Relaxed surfaces of InSnCo2W4 (Cmcm)

Miller indices refer to the conventional cell with roughly a = 4.4 Å, b = 27.3 Å, c = 4.4 Å. A slab's termination, or an adsorbate's site, needn't be the most stable one. Unless it was free, the lattice is the bulk crystal's, which may come from another functional.

A (010) slab (8 Co, 4 In, 4 Sn and 16 W atoms), relaxed in RPBE:
32
Lattice="4.4868 0 0 0 4.4878 0 0 0 39.2447" pbc="T T F"
Sn 1.122 0 7.185
In 3.365 2.244 7.233
Co 3.365 0 9.139
Co 1.122 2.244 9.143
W 1.122 0 10.35
W 3.365 2.244 10.364
W 3.365 0 11.984
W 1.122 2.244 11.985
W 1.122 0 13.573
W 3.365 2.244 13.579
W 3.365 0 15.173
W 1.122 2.244 15.179
Co 1.122 0 16.489
Co 3.365 2.244 16.494
Sn 3.365 0 18.139
In 1.122 2.244 18.199
In 3.365 0 21.046
Sn 1.122 2.244 21.106
Co 1.122 0 22.751
Co 3.365 2.244 22.756
W 3.365 0 24.066
W 1.122 2.244 24.072
W 1.122 0 25.666
W 3.365 2.244 25.671
W 3.365 0 27.259
W 1.122 2.244 27.261
W 1.122 0 28.881
W 3.365 2.244 28.895
Co 3.365 0 30.102
Co 1.122 2.244 30.106
In 1.122 0 32.013
Sn 3.365 2.244 32.06

A (010) slab with H added as an adsorbate (16 Co, 1 H, 8 In, 8 Sn and 32 W atoms), relaxed in RPBE with the first 32 atoms held:
65
Lattice="4.4868 4.4878 0 -4.4868 4.4878 0 0 0 39.2447" pbc="T T F"
Sn -3.365 4.488 5.935
Sn 1.122 4.488 5.935
In -1.122 2.244 5.983
In -1.122 6.732 5.983
Co 1.122 2.244 7.893
Co -1.122 4.488 7.889
Co 3.365 4.488 7.889
Co 1.122 6.732 7.893
W -1.122 2.244 9.114
W -3.365 4.488 9.1
W 1.122 4.488 9.1
W -1.122 6.732 9.114
W 1.122 2.244 10.735
W -1.122 4.488 10.734
W 3.365 4.488 10.734
W 1.122 6.732 10.735
W -1.122 2.244 12.329
W -3.365 4.488 12.323
W 1.122 4.488 12.323
W -1.122 6.732 12.329
W 1.122 2.244 13.929
W -1.122 4.488 13.923
W 3.365 4.488 13.923
W 1.122 6.732 13.929
Co -1.122 2.244 15.244
Co -3.365 4.488 15.239
Co 1.122 4.488 15.239
Co -1.122 6.732 15.244
In 1.122 2.244 16.949
Sn -1.122 4.488 16.889
Sn 3.365 4.488 16.889
In 1.122 6.732 16.949
In -1.122 4.488 19.797
In 3.365 4.488 19.797
Sn 1.122 2.244 19.858
Sn 1.122 6.732 19.858
Co -1.12 2.244 21.503
Co -3.364 4.488 21.504
Co 1.123 4.488 21.503
Co -1.12 6.732 21.503
W 1.123 2.243 22.825
W -1.121 4.488 22.819
W 3.367 4.488 22.819
W 1.123 6.732 22.825
W -1.121 2.244 24.421
W -3.365 4.488 24.421
W 1.122 4.488 24.417
W -1.121 6.732 24.421
W 1.121 2.241 26.01
W -1.125 4.488 26.009
W 3.368 4.488 26.009
W 1.121 6.735 26.01
W -1.123 2.244 27.634
W 1.121 4.488 27.619
W -1.123 6.732 27.634
W -3.366 4.488 27.658
Co 1.12 2.282 28.861
Co -1.084 4.488 28.858
Co 3.325 4.488 28.858
Co 1.12 6.694 28.861
In 1.118 4.488 30.663
Sn -1.126 2.245 30.76
In -3.371 4.488 30.78
Sn -1.126 6.731 30.76
H 1.125 4.488 32.402

A (010) slab (16 Co, 8 In, 8 Sn and 32 W atoms), relaxed in RPBE with the first 32 atoms held:
64
Lattice="4.4868 4.4878 0 -4.4868 4.4878 0 0 0 39.2447" pbc="T T F"
Sn -3.365 4.488 5.935
Sn 1.122 4.488 5.935
In -1.122 2.244 5.983
In -1.122 6.732 5.983
Co 1.122 2.244 7.893
Co -1.122 4.488 7.889
Co 3.365 4.488 7.889
Co 1.122 6.732 7.893
W -1.122 2.244 9.114
W -3.365 4.488 9.1
W 1.122 4.488 9.1
W -1.122 6.732 9.114
W 1.122 2.244 10.735
W -1.122 4.488 10.734
W 3.365 4.488 10.734
W 1.122 6.732 10.735
W -1.122 2.244 12.329
W -3.365 4.488 12.323
W 1.122 4.488 12.323
W -1.122 6.732 12.329
W 1.122 2.244 13.929
W -1.122 4.488 13.923
W 3.365 4.488 13.923
W 1.122 6.732 13.929
Co -1.122 2.244 15.244
Co -3.365 4.488 15.239
Co 1.122 4.488 15.239
Co -1.122 6.732 15.244
In 1.122 2.244 16.949
Sn -1.122 4.488 16.889
Sn 3.365 4.488 16.889
In 1.122 6.732 16.949
In -1.129 4.488 19.797
In 3.358 4.488 19.797
Sn 1.113 2.244 19.858
Sn 1.113 6.732 19.858
Co -1.134 2.244 21.503
Co -3.374 4.488 21.499
Co 1.113 4.488 21.499
Co -1.134 6.732 21.503
W 1.11 2.244 22.824
W -1.133 4.488 22.818
W 3.354 4.488 22.818
W 1.11 6.732 22.824
W -1.134 2.244 24.421
W -3.377 4.488 24.415
W 1.11 4.488 24.415
W -1.134 6.732 24.421
W 1.109 2.244 26.008
W -1.134 4.488 26.007
W 3.353 4.488 26.007
W 1.109 6.732 26.008
W -1.134 2.244 27.642
W -3.378 4.488 27.629
W 1.109 4.488 27.629
W -1.134 6.732 27.642
Co 1.109 2.246 28.849
Co -1.133 4.488 28.845
Co 3.349 4.488 28.845
Co 1.109 6.73 28.849
Sn -1.134 2.244 30.803
In -3.378 4.488 30.779
In 1.109 4.488 30.801
Sn -1.134 6.731 30.803
